Relaxed crystal structures

Fe2O3·2H2O (C2), relaxed in r2SCAN+U+rVV10:
{"group": "C2", "cell": {"a": 10.251, "b": 5.61, "c": 5.582, "beta": 133.73}, "sites": [["Fe", "4c", 0.707, 0, 0.118], ["O", "2a", 0, 0.3796, 0], ["O", "4c", 0.1791, 0.787, -0.0649], ["O", "4c", 0.8831, 0.0135, 0.6072], ["H", "4c", 0.919, 0.1632, 0.7386], ["H", "4c", 0.9973, 0.9122, 0.7388]]}

Fe14O21·2H2O (C2), relaxed in r2SCAN+U+rVV10:
{"group": "C2", "cell": {"a": 8.802, "b": 5.064, "c": 19.059, "beta": 106.3}, "sites": [["Fe", "4c", 0.3608, 0.0027, 0.0453], ["Fe", "4c", 0.0484, 0.003, 0.0791], ["Fe", "4c", 0.7697, 0.0028, 0.1698], ["Fe", "4c", 0.457, 0.0024, 0.2027], ["Fe", "4c", 0.1827, 0.004, 0.3013], ["Fe", "4c", 0.8646, 0.0056, 0.3239], ["Fe", "4c", 0.579, 0, 0.4002], ["O", "2a", 0, 0.3077, 0], ["O", "4c", 0.1524, 0.8505, 0.0001], ["O", "4c", 0.4086, 0.6974, 0.1243], ["O", "4c", 0.5617, 0.1544, 0.1241], ["O", "4c", 0.2568, 0.1565, 0.124], ["O", "4c", 0.8164, 0.3145, 0.2489], ["O", "4c", 0.9735, 0.8489, 0.2494], ["O", "4c", 0.6656, 0.8477, 0.2491], ["O", "4c", 0.2328, 0.6909, 0.3739], ["O", "4c", 0.3851, 0.1722, 0.3762], ["O", "4c", 0.0667, 0.1588, 0.3701], ["O", "4c", 0.6709, -0.0016, 0.5081], ["H", "4c", 0.65, 0.1156, 0.5473], ["H", "4c", 0.7041, 0.8373, 0.5376]]}

Fe18O27·2H2O (C2), relaxed in r2SCAN+U+rVV10:
{"group": "C2", "cell": {"a": 8.784, "b": 5.058, "c": 22.881, "beta": 91.3}, "sites": [["Fe", "4c", 0.6689, 0, 0.0366], ["Fe", "4c", 0.0035, 0.0003, 0.063], ["Fe", "4c", 0.3413, 0.0002, 0.1359], ["Fe", "4c", 0.676, -0.0001, 0.1629], ["Fe", "4c", 0.014, 0.0001, 0.2357], ["Fe", "4c", 0.3483, 0.0005, 0.2619], ["Fe", "4c", 0.6872, -0.0011, 0.341], ["Fe", "4c", 0.0201, 0.9974, 0.3589], ["Fe", "4c", 0.3557, 0.0031, 0.4202], ["O", "2a", 0, 0.3054, 0], ["O", "4c", 0.1525, 0.8476, 0], ["O", "4c", 0.6724, 0.695, 0.0996], ["O", "4c", 0.8249, 0.1525, 0.0996], ["O", "4c", 0.52, 0.1527, 0.0996], ["O", "4c", 0.3453, 0.3056, 0.1992], ["O", "4c", 0.192, 0.8484, 0.199], ["O", "4c", 0.497, 0.8464, 0.1989], ["O", "4c", 0.0192, 0.6885, 0.299], ["O", "4c", 0.8623, 0.154, 0.2993], ["O", "4c", 0.1702, 0.1553, 0.2991], ["O", "4c", 0.6846, 0.312, 0.399], ["O", "4c", 0.534, 0.8306, 0.4009], ["O", "4c", 0.8483, 0.8443, 0.396], ["O", "4c", 0.3342, 0.0045, 0.5065], ["H", "4c", 0.3806, 0.8869, 0.5379], ["H", "4c", 0.3205, 0.1658, 0.5302]]}

Fe14O19(OH)4·2H2O (C2), relaxed in r2SCAN+U+rVV10:
{"group": "C2", "cell": {"a": 8.78, "b": 5.014, "c": 21.929, "beta": 107.78}, "sites": [["Fe", "4c", 0.3637, 0.0002, 0.0404], ["Fe", "4c", 0.0538, 0.0014, 0.0693], ["Fe", "4c", 0.78, 0.0003, 0.1493], ["Fe", "4c", 0.4724, 0, 0.1791], ["Fe", "4c", 0.1989, 0.003, 0.2647], ["Fe", "4c", 0.8892, 0.0193, 0.2843], ["Fe", "4c", 0.6399, 0.0031, 0.3683], ["O", "2a", 0, 0.3065, 0], ["O", "4c", 0.1525, 0.848, 0.0002], ["O", "4c", 0.4175, 0.6944, 0.1098], ["O", "4c", 0.5696, 0.1528, 0.1095], ["O", "4c", 0.2652, 0.1541, 0.109], ["O", "4c", 0.831, 0.3158, 0.2183], ["O", "4c", -0.0109, 0.8479, 0.2202], ["O", "4c", 0.684, 0.8454, 0.2188], ["O", "4c", 0.2577, 0.6902, 0.3273], ["O", "4c", 0.4161, 0.1608, 0.3328], ["O", "4c", 0.0918, 0.1751, 0.3247], ["O", "4c", 0.8034, 0.8069, 0.4371], ["O", "4c", 0.6519, 0.3118, 0.4392], ["H", "4c", 0.3756, 0.1802, 0.3697], ["H", "4c", 0.9076, -0.1108, 0.4456], ["H", "4c", 0.686, 0.2944, 0.487], ["H", "4c", 0.7059, 0.47, 0.4296]]}

Fe6O8(OH)2·H2O (C2), relaxed in r2SCAN+U+rVV10:
{"group": "C2", "cell": {"a": 28.011, "b": 5.081, "c": 5.406, "beta": 99.19}, "sites": [["Fe", "4c", 0.0278, -0.0095, 0.2494], ["Fe", "4c", 0.028, 0.4905, 0.7477], ["Fe", "4c", 0.1062, 0.4947, 0.4253], ["Fe", "4c", 0.1039, -0.0082, 0.9309], ["Fe", "4c", 0.1616, 0.5, 0.9087], ["Fe", "4c", 0.16, 0.0068, 0.4322], ["O", "2a", 0, 0.2947, 0], ["O", "2b", 0, 0.1866, 0.5], ["O", "4c", 0.0403, 0.8379, 0.9012], ["O", "4c", 0.0411, 0.6447, 0.4017], ["O", "4c", 0.0916, 0.3394, 0.7837], ["O", "4c", 0.0925, 0.145, 0.2747], ["O", "4c", 0.1331, 0.8027, 0.6804], ["O", "4c", 0.135, 0.693, 0.1775], ["O", "4c", 0.1706, 0.3376, 0.5893], ["O", "4c", 0.1746, 0.1566, 0.0946], ["O", "4c", 0.2289, 0.6229, 0.9558], ["O", "4c", 0.2277, 0.8417, 0.5333], ["H", "4c", 0.2053, 0.0946, 0.0513], ["H", "4c", 0.23, 0.7654, 0.7126], ["H", "4c", 0.2562, 0.9513, 0.5305], ["H", "4c", 0.2381, 0.7461, 0.091]]}

Fe18O25(OH)4 (C2), relaxed in r2SCAN+U+rVV10:
{"group": "C2", "cell": {"a": 8.796, "b": 5.038, "c": 23.157, "beta": 92.25}, "sites": [["Fe", "4c", 0.6707, -0.0005, 0.0363], ["Fe", "4c", 0.0059, 0.0002, 0.0623], ["Fe", "4c", 0.3474, 0, 0.1347], ["Fe", "4c", 0.6824, -0.0009, 0.1611], ["Fe", "4c", 0.0241, 0.0005, 0.2331], ["Fe", "4c", 0.3578, 0.0001, 0.2595], ["Fe", "4c", 0.7051, -0.0015, 0.3365], ["Fe", "4c", 0.0334, 0.9828, 0.3551], ["Fe", "4c", 0.3624, 0.0012, 0.4231], ["O", "2a", 0, 0.3055, 0], ["O", "4c", 0.1525, 0.8472, -0.0001], ["O", "4c", 0.6766, 0.6941, 0.0986], ["O", "4c", 0.8289, 0.1521, 0.0985], ["O", "4c", 0.5242, 0.1525, 0.0987], ["O", "4c", 0.3534, 0.3055, 0.1973], ["O", "4c", 0.2006, 0.8473, 0.1973], ["O", "4c", 0.5048, 0.8462, 0.1966], ["O", "4c", 0.0313, 0.6841, 0.2957], ["O", "4c", 0.8776, 0.1521, 0.2965], ["O", "4c", 0.1809, 0.1556, 0.2956], ["O", "4c", 0.7025, 0.3088, 0.3911], ["O", "4c", 0.5487, 0.8297, 0.3996], ["O", "4c", 0.8623, 0.8368, 0.3923], ["O", "4c", 0.3308, 0.9687, 0.5028], ["H", "4c", 0.6102, 0.8554, 0.4375], ["H", "4c", 0.2826, 0.1318, 0.5152]]}

Fe14O21·3H2O (C2), relaxed in r2SCAN+U+rVV10:
{"group": "C2", "cell": {"a": 8.78, "b": 5.063, "c": 19.635, "beta": 109.81}, "sites": [["Fe", "4c", 0.3673, 0.0018, 0.045], ["Fe", "4c", 0.0594, 0.002, 0.0783], ["Fe", "4c", 0.7942, 0.0015, 0.168], ["Fe", "4c", 0.486, 0.0022, 0.2012], ["Fe", "4c", 0.2266, 0.0006, 0.3001], ["Fe", "4c", 0.9073, 0.0017, 0.3196], ["Fe", "4c", 0.6324, 0, 0.399], ["O", "2a", 0, 0.307, 0], ["O", "4c", 0.1523, 0.8496, 0], ["O", "4c", 0.4257, 0.6972, 0.123], ["O", "4c", 0.5798, 0.1539, 0.1233], ["O", "4c", 0.2744, 0.1552, 0.123], ["O", "4c", 0.8537, 0.3126, 0.2477], ["O", "4c", 1.0082, 0.8511, 0.2465], ["O", "4c", 0.6992, 0.8427, 0.2465], ["O", "4c", 0.2777, 0.6802, 0.3676], ["O", "4c", 0.4355, 0.1698, 0.3711], ["O", "4c", 0.1218, 0.1476, 0.3725], ["O", "4c", 0.6755, -0.0544, 0.5052], ["O", "2b", 0, 0.9833, 0.5], ["H", "4c", 0.6228, -0.2064, 0.5185], ["H", "4c", 0.7522, 0.0248, 0.5509], ["H", "4c", 0.9777, 0.8658, 0.4582]]}

Fe14O21·3H2O (C2), relaxed in r2SCAN+U+rVV10:
{"group": "C2", "cell": {"a": 8.78, "b": 5.063, "c": 18.595, "beta": 96.57}, "sites": [["Fe", "4c", 0.6777, 0.9982, 0.045], ["Fe", "4c", 0.019, 0.998, 0.0783], ["Fe", "4c", 0.3738, 0.9985, 0.168], ["Fe", "4c", 0.7151, 0.9978, 0.2012], ["Fe", "4c", 0.0735, 0.9994, 0.3001], ["Fe", "4c", 0.4123, 0.9982, 0.3196], ["Fe", "4c", 0.7666, 0, 0.399], ["O", "2a", 0, 0.693, 0], ["O", "4c", 0.8477, 0.1504, 0], ["O", "4c", 0.6972, 0.3028, 0.123], ["O", "4c", 0.5435, 0.8461, 0.1233], ["O", "4c", 0.8486, 0.8448, 0.123], ["O", "4c", 0.394, 0.6874, 0.2477], ["O", "4c", 0.2383, 0.1489, 0.2465], ["O", "4c", 0.5473, 0.1573, 0.2465], ["O", "4c", 0.0899, 0.3197, 0.3676], ["O", "4c", 0.9356, 0.8302, 0.3711], ["O", "4c", 0.2507, 0.8523, 0.3725], ["O", "4c", 0.8297, 0.0544, 0.5052], ["O", "2b", 0, 0.5167, 0.5], ["H", "4c", 0.8957, 0.2065, 0.5185], ["H", "4c", 0.7988, 0.9753, 0.5509], ["H", "4c", 0.4805, 0.1342, 0.4582]]}

Fe14O19(OH)4·H2O (C2), relaxed in r2SCAN+U+rVV10:
{"group": "C2", "cell": {"a": 8.756, "b": 5.066, "c": 18.094, "beta": 90.43}, "sites": [["Fe", "4c", 0.6673, 0.9922, 0.0462], ["Fe", "4c", 0.0016, 0.9924, 0.0799], ["Fe", "4c", 0.3353, 0.9924, 0.1712], ["Fe", "4c", 0.6708, 0.9904, 0.2063], ["Fe", "4c", 0.0042, 0.9982, 0.3056], ["Fe", "4c", 0.3488, 0.9954, 0.3259], ["Fe", "4c", 0.6799, 0.9588, 0.4274], ["O", "2a", 0, 0.6871, 0], ["O", "4c", 0.8476, 0.1446, -0.0001], ["O", "4c", 0.6695, 0.2965, 0.1255], ["O", "4c", 0.516, 0.8399, 0.1261], ["O", "4c", 0.8211, 0.8393, 0.1258], ["O", "4c", 0.3389, 0.6839, 0.2527], ["O", "4c", 0.1842, 0.1416, 0.2519], ["O", "4c", 0.4934, 0.1532, 0.2517], ["O", "4c", 0.0096, 0.3082, 0.376], ["O", "4c", 0.8533, 0.8228, 0.3793], ["O", "4c", 0.1685, 0.8326, 0.3802], ["O", "4c", 0.826, 0.157, 0.4991], ["O", "2b", 0, 0.6377, 0.5], ["H", "4c", 0.9058, 0.1985, 0.4632], ["H", "4c", 0.8412, 0.9421, 0.5748], ["H", "4c", 0.4473, 0.2476, 0.4617]]}

Fe10O13(OH)4·4H2O (C2), relaxed in r2SCAN+U:
{"group": "C2", "cell": {"a": 8.84, "b": 5.104, "c": 16.002, "beta": 94.46}, "sites": [["Fe", "4c", 0.3401, 0.0024, 0.0502], ["Fe", "4c", 0.0145, 0.0007, 0.0913], ["Fe", "4c", 0.6913, 0, 0.2031], ["Fe", "4c", 0.3681, 0.9832, 0.226], ["Fe", "4c", 0.0682, 0.0128, 0.3421], ["O", "2a", 0, 0.3057, 0], ["O", "4c", 0.1518, 0.8482, 0.0005], ["O", "4c", 0.3516, 0.6861, 0.1425], ["O", "4c", 0.5077, 0.1517, 0.143], ["O", "4c", 0.2024, 0.1569, 0.1422], ["O", "4c", 0.712, 0.3178, 0.2843], ["O", "4c", 0.869, 0.8332, 0.2885], ["O", "4c", 0.5509, 0.8388, 0.2837], ["O", "4c", 0.2188, 0.1452, 0.4314], ["O", "4c", 0.0528, 0.6734, 0.4193], ["O", "4c", 0.8992, 0.1746, 0.4191], ["H", "4c", 0.8166, 0.8006, 0.3393], ["H", "4c", 0.3058, 1.0301, 0.4307], ["H", "4c", 0.1233, 0.6613, 0.4686], ["H", "4c", 0.0668, 0.5208, 0.3832], ["H", "4c", 0.8594, 0.132, 0.474], ["H", "4c", 0.8137, 0.201, 0.3766]]}

Fe12Si2O21(OH)2 (C2), relaxed in r2SCAN+U+rVV10:
{"group": "C2", "cell": {"a": 8.671, "b": 5.008, "c": 20.442, "beta": 110.93}, "sites": [["Fe", "4c", 0.3709, -0.0001, 0.0446], ["Fe", "4c", 0.064, -0.0001, 0.076], ["Fe", "4c", 0.8055, -0.0001, 0.1647], ["Fe", "4c", 0.4988, 0, 0.1965], ["Fe", "4c", 0.2462, -0.0006, 0.2924], ["Fe", "4c", 0.9305, -0.0005, 0.3136], ["Si", "4c", 0.6582, -0.0016, 0.3856], ["O", "2a", 0, 0.3052, 0], ["O", "4c", 0.1526, 0.8473, 0], ["O", "4c", 0.4344, 0.6953, 0.1204], ["O", "4c", 0.5873, 0.1519, 0.1204], ["O", "4c", 0.2825, 0.1528, 0.1204], ["O", "4c", 0.8653, 0.3076, 0.2406], ["O", "4c", 1.025, 0.8526, 0.2404], ["O", "4c", 0.7174, 0.8397, 0.2406], ["O", "4c", 0.7858, 0.1641, 0.3573], ["O", "4c", 0.4769, 0.1468, 0.3574], ["O", "4c", 0.6404, 0.6882, 0.3579], ["O", "4c", 0.7303, -0.0204, 0.4705], ["H", "4c", 0.7465, 0.151, 0.4954]]}

Fe12O15(OH)6·H2O (C2), relaxed in r2SCAN+U+rVV10:
{"group": "C2", "cell": {"a": 8.744, "b": 5.065, "c": 18.794, "beta": 103.1}, "sites": [["Fe", "4c", 0.3558, 0.0017, 0.0458], ["Fe", "4c", 0.0383, 0.0013, 0.079], ["Fe", "4c", 0.7492, 0.0016, 0.1696], ["Fe", "4c", 0.432, 0.0013, 0.2039], ["Fe", "4c", 0.1457, 0.0025, 0.3018], ["Fe", "4c", 0.8221, 0, 0.3231], ["O", "2a", 0, 0.3063, 0], ["O", "4c", 0.1526, 0.849, 0], ["O", "4c", 0.3936, 0.6968, 0.1245], ["O", "4c", 0.5465, 0.1533, 0.1244], ["O", "4c", 0.2414, 0.1547, 0.1245], ["O", "4c", 0.786, 0.3098, 0.2494], ["O", "4c", 0.9431, 0.8489, 0.2493], ["O", "4c", 0.6346, 0.8464, 0.2498], ["O", "4c", 0.3424, 0.1592, 0.3756], ["O", "4c", 0.6842, 0.1881, 0.3746], ["O", "4c", 0.5213, 0.664, 0.3713], ["O", "2b", 0, -0.0909, 0.5], ["H", "4c", 0.554, 0.6002, 0.4213], ["H", "4c", 0.4364, 0.0618, 0.3714], ["H", "4c", 0.7399, 0.2587, 0.421], ["H", "4c", 0.9355, 0.7937, 0.4631]]}

Fe6O11H4 (C2), relaxed in r2SCAN+U+rVV10:
{"group": "C2", "cell": {"a": 8.777, "b": 5.08, "c": 25.142, "beta": 93.38}, "sites": [["Fe", "4c", 0.8101, 0.959, 0.4477], ["Fe", "4c", 0.1273, 0.9958, 0.3747], ["Fe", "4c", 0.4692, 0.9987, 0.3602], ["Fe", "4c", 0.7889, 0.991, 0.2889], ["Fe", "4c", 0.1197, 0.9931, 0.2631], ["Fe", "4c", 0.4406, 0.9929, 0.199], ["Fe", "4c", 0.7704, 0.9924, 0.173], ["Fe", "4c", 0.0919, 0.995, 0.1024], ["Fe", "4c", 0.4221, 0.9958, 0.0868], ["O", "4c", 0.0873, 0.3112, 0.0534], ["O", "4c", 0.9241, 0.8324, 0.0522], ["O", "4c", 0.2429, 0.8362, 0.0478], ["O", "4c", 0.4334, 0.686, 0.1403], ["O", "4c", 0.5851, 0.1518, 0.1401], ["O", "4c", 0.2771, 0.1409, 0.1414], ["O", "4c", 0.7797, 0.2955, 0.2309], ["O", "4c", 0.9326, 0.8405, 0.2312], ["O", "4c", 0.6278, 0.8406, 0.2309], ["O", "4c", 0.1271, 0.6845, 0.3221], ["O", "4c", 0.2817, 0.1417, 0.3215], ["O", "4c", 0.9728, 0.1537, 0.3214], ["O", "4c", 0.4733, 0.3087, 0.4108], ["O", "4c", 0.6302, 0.8231, 0.4132], ["O", "4c", 0.3151, 0.8329, 0.4137], ["O", "4c", 0.6742, 0.1575, 0.4994], ["O", "2b", 0, 0.1376, 0.5], ["H", "4c", 0.5895, 0.1985, 0.4735], ["H", "4c", 0.6692, 0.9419, 0.5537], ["H", "4c", 0.0473, 0.2472, 0.4724], ["H", "4c", 0.8908, 0.8487, 0.0147], ["H", "4c", 0.6151, 0.7934, 0.017], ["H", "4c", 0.2425, 0.6461, 0.0533]]}
